Relaxed surfaces of UNi6Ge4 (P-6m2)

Miller indices refer to the conventional cell with roughly a = 6.8 Å, c = 3.8 Å. A slab's termination, or an adsorbate's site, needn't be the most stable one. Unless it was free, the lattice is the bulk crystal's, which may come from another functional.

A (0001) slab (24 Ge, 36 Ni and 6 U atoms, net moment 18 μB), relaxed in r2SCAN with the first 34 atoms held:
66
Lattice="6.8246 0 0 0 11.6592 0 0 0 24.8426" pbc="T T F"
Ge 2.054 1.184 6.359
Ge 4.771 1.184 6.359
Ge 3.412 3.52 6.356
Ge 1.358 7.013 6.359
Ge 5.466 7.013 6.359
Ge 0 9.35 6.356
Ni 0 2.275 6.767
Ni 1.421 4.704 6.796
Ni 5.403 4.704 6.796
Ni 3.412 8.104 6.767
Ni 1.991 10.534 6.796
Ni 4.834 10.534 6.796
U 0 0.02 8.21
U 3.412 5.85 8.21
Ni 3.412 0.46 8.347
Ni 0 6.29 8.347
Ni 2.106 2.701 8.353
Ni 4.719 2.701 8.353
Ge 0 3.879 8.418
Ni 1.306 8.531 8.353
Ni 5.518 8.531 8.353
Ge 3.412 9.709 8.418
Ge 2.004 1.135 10.229
Ge 4.82 1.135 10.229
Ni 0 2.367 10.229
Ge 3.412 3.598 10.229
Ni 1.295 4.625 10.229
Ni 5.529 4.625 10.229
Ge 1.408 6.964 10.229
Ge 5.417 6.964 10.229
Ni 3.412 8.197 10.229
Ge 0 9.427 10.229
Ni 2.117 10.454 10.229
Ni 4.707 10.454 10.229
U 0 0.036 12.085
Ni 3.412 0.424 12.117
Ni 2.068 2.706 12.086
Ni 4.756 2.706 12.086
Ge 0 3.878 12.149
U 3.412 5.866 12.085
Ni 0 6.254 12.117
Ni 1.344 8.536 12.086
Ni 5.48 8.536 12.086
Ge 3.412 9.707 12.149
Ge 3.412 3.601 13.882
Ge 0 9.431 13.882
Ge 1.941 1.13 13.969
Ge 4.884 1.13 13.969
Ni 1.301 4.643 14.044
Ni 5.523 4.643 14.044
Ge 1.472 6.96 13.969
Ge 5.353 6.96 13.969
Ni 2.111 10.473 14.044
Ni 4.714 10.473 14.044
Ni 0 2.411 14.077
Ni 3.412 8.241 14.077
Ni 2.123 2.753 15.648
Ni 4.702 2.753 15.648
Ni 1.29 8.582 15.648
Ni 5.535 8.582 15.648
Ni 3.412 0.504 15.655
Ni 0 6.334 15.655
Ge 0 3.929 16.041
U 3.412 5.679 15.956
Ge 3.412 9.759 16.041
U 0 11.509 15.956

A (0001) slab (24 Ge, 36 Ni and 6 U atoms, net moment 18.1 μB), relaxed in r2SCAN with the first 32 atoms held:
66
Lattice="6.8246 0 0 0 11.6592 0 0 0 24.8426" pbc="T T F"
Ge 0 3.913 6.301
Ge 3.412 9.743 6.301
U 3.412 5.696 6.375
U 0 11.526 6.375
Ni 3.412 0.487 6.679
Ni 2.116 2.736 6.682
Ni 4.709 2.736 6.682
Ni 0 6.317 6.679
Ni 1.297 8.566 6.682
Ni 5.528 8.566 6.682
Ni 0 2.403 8.278
Ni 1.295 4.631 8.305
Ni 5.529 4.631 8.305
Ni 3.412 8.232 8.278
Ni 2.117 10.461 8.305
Ni 4.708 10.461 8.305
Ge 1.947 1.121 8.367
Ge 4.878 1.121 8.367
Ge 3.412 3.597 8.428
Ge 1.466 6.951 8.367
Ge 5.359 6.951 8.367
Ge 0 9.427 8.428
U 0 0.018 10.229
Ni 3.412 0.425 10.229
Ni 2.091 2.705 10.229
Ni 4.733 2.705 10.229
Ge 0 3.868 10.229
U 3.412 5.847 10.229
Ni 0 6.255 10.229
Ni 1.321 8.535 10.229
Ni 5.504 8.535 10.229
Ge 3.412 9.698 10.229
Ge 1.984 1.12 12.131
Ge 4.841 1.12 12.131
Ni 0 2.358 12.081
Ge 3.412 3.617 12.131
Ni 1.31 4.626 12.071
Ni 5.515 4.626 12.071
Ge 1.429 6.949 12.131
Ge 5.396 6.949 12.131
Ni 3.412 8.188 12.081
Ge 0 9.446 12.131
Ni 2.103 10.455 12.071
Ni 4.722 10.455 12.071
Ge 0 3.885 13.894
Ge 3.412 9.715 13.894
Ni 3.412 0.461 13.996
Ni 2.104 2.702 13.988
Ni 4.721 2.702 13.988
Ni 0 6.29 13.996
Ni 1.309 8.532 13.988
Ni 5.516 8.532 13.988
U 0 0.022 14.149
U 3.412 5.852 14.149
Ni 1.416 4.703 15.537
Ni 5.409 4.703 15.537
Ni 1.997 10.533 15.537
Ni 4.828 10.533 15.537
Ni 0 2.284 15.562
Ni 3.412 8.113 15.562
Ge 2.053 1.185 15.983
Ge 4.771 1.185 15.983
Ge 3.412 3.52 15.984
Ge 1.359 7.015 15.983
Ge 5.465 7.015 15.983
Ge 0 9.35 15.984

A (0001) slab with F added as an adsorbate (1 F, 24 Ge, 36 Ni and 6 U atoms, net moment 17.8 μB), relaxed in r2SCAN with the first 34 atoms held:
67
Lattice="6.8246 0 0 0 11.6592 0 0 0 24.8426" pbc="T T F"
Ge 2.054 1.184 6.359
Ge 4.771 1.184 6.359
Ge 3.412 3.52 6.356
Ge 1.358 7.013 6.359
Ge 5.466 7.013 6.359
Ge 0 9.35 6.356
Ni 0 2.275 6.767
Ni 1.421 4.704 6.796
Ni 5.403 4.704 6.796
Ni 3.412 8.104 6.767
Ni 1.991 10.534 6.796
Ni 4.834 10.534 6.796
U 0 0.02 8.21
U 3.412 5.85 8.21
Ni 3.412 0.46 8.347
Ni 0 6.29 8.347
Ni 2.106 2.701 8.353
Ni 4.719 2.701 8.353
Ge 0 3.879 8.418
Ni 1.306 8.531 8.353
Ni 5.518 8.531 8.353
Ge 3.412 9.709 8.418
Ge 2.004 1.135 10.229
Ge 4.82 1.135 10.229
Ni 0 2.367 10.229
Ge 3.412 3.598 10.229
Ni 1.295 4.625 10.229
Ni 5.529 4.625 10.229
Ge 1.408 6.964 10.229
Ge 5.417 6.964 10.229
Ni 3.412 8.197 10.229
Ge 0 9.427 10.229
Ni 2.117 10.454 10.229
Ni 4.707 10.454 10.229
U 6.796 0.05 12.089
Ni 3.408 0.437 12.126
Ni 2.054 2.723 12.069
Ni 4.747 2.712 12.095
Ge 6.811 3.889 12.146
U 3.386 5.878 12.083
Ni 6.813 6.268 12.114
Ni 1.323 8.555 12.097
Ni 5.472 8.558 12.083
Ge 3.401 9.716 12.146
Ge 1.898 1.163 13.942
Ge 3.374 3.605 13.874
Ge 5.314 6.992 13.946
Ge 6.777 9.476 13.915
Ge 4.885 1.132 14.009
Ni 1.271 4.672 14.044
Ni 5.477 4.671 14.011
Ge 1.442 6.978 13.975
Ni 2.072 10.494 14.002
Ni 6.783 2.458 14.09
Ni 3.364 8.262 14.083
Ni 4.662 10.491 14.051
Ni 3.343 0.53 15.636
Ni 2.066 2.779 15.636
Ni 4.653 2.786 15.644
Ni 6.77 6.366 15.643
Ni 1.234 8.6 15.647
Ni 5.468 8.595 15.639
Ge 6.767 3.976 16.028
U 3.429 5.689 15.954
Ge 3.338 9.784 16.011
U 0.107 11.582 16.097
F 0.066 11.583 18.131

A (0001) slab (24 Ge, 36 Ni and 6 U atoms, net moment 18 μB), relaxed in r2SCAN with the first 34 atoms held:
66
Lattice="6.8246 0 0 0 11.6592 0 0 0 24.8426" pbc="T T F"
Ge 2.054 1.184 6.359
Ge 4.771 1.184 6.359
Ge 3.412 3.52 6.356
Ge 1.358 7.013 6.359
Ge 5.466 7.013 6.359
Ge 0 9.35 6.356
Ni 0 2.275 6.767
Ni 1.421 4.704 6.796
Ni 5.403 4.704 6.796
Ni 3.412 8.104 6.767
Ni 1.991 10.534 6.796
Ni 4.834 10.534 6.796
U 0 0.02 8.21
U 3.412 5.85 8.21
Ni 3.412 0.46 8.347
Ni 0 6.29 8.347
Ni 2.106 2.701 8.353
Ni 4.719 2.701 8.353
Ge 0 3.879 8.418
Ni 1.306 8.531 8.353
Ni 5.518 8.531 8.353
Ge 3.412 9.709 8.418
Ge 2.004 1.135 10.229
Ge 4.82 1.135 10.229
Ni 0 2.367 10.229
Ge 3.412 3.598 10.229
Ni 1.295 4.625 10.229
Ni 5.529 4.625 10.229
Ge 1.408 6.964 10.229
Ge 5.417 6.964 10.229
Ni 3.412 8.197 10.229
Ge 0 9.427 10.229
Ni 2.117 10.454 10.229
Ni 4.707 10.454 10.229
U 6.783 0.02 12.087
Ni 3.411 0.414 12.094
Ni 2.064 2.736 12.073
Ni 4.723 2.709 12.12
Ge 6.801 3.866 12.149
U 3.371 5.85 12.087
Ni 6.823 6.244 12.095
Ni 1.311 8.538 12.121
Ni 5.476 8.565 12.073
Ge 3.388 9.696 12.149
Ge 1.942 1.144 13.872
Ge 5.354 6.974 13.873
Ge 4.835 1.082 13.992
Ge 3.341 3.631 13.962
Ni 5.456 4.623 14.023
Ge 1.424 6.911 13.992
Ge 6.752 9.461 13.962
Ni 2.043 10.452 14.024
Ni 6.758 2.378 14.071
Ni 1.225 4.608 14.079
Ni 3.346 8.208 14.071
Ni 4.636 10.438 14.079
Ni 3.297 0.446 15.648
Ni 2.01 2.667 15.649
Ni 6.709 6.275 15.648
Ni 5.422 8.496 15.649
Ni 4.611 2.686 15.659
Ni 1.199 8.515 15.659
U 0.169 0.082 15.962
Ge 6.714 3.866 16.046
U 3.581 5.909 15.962
Ge 3.302 9.696 16.046
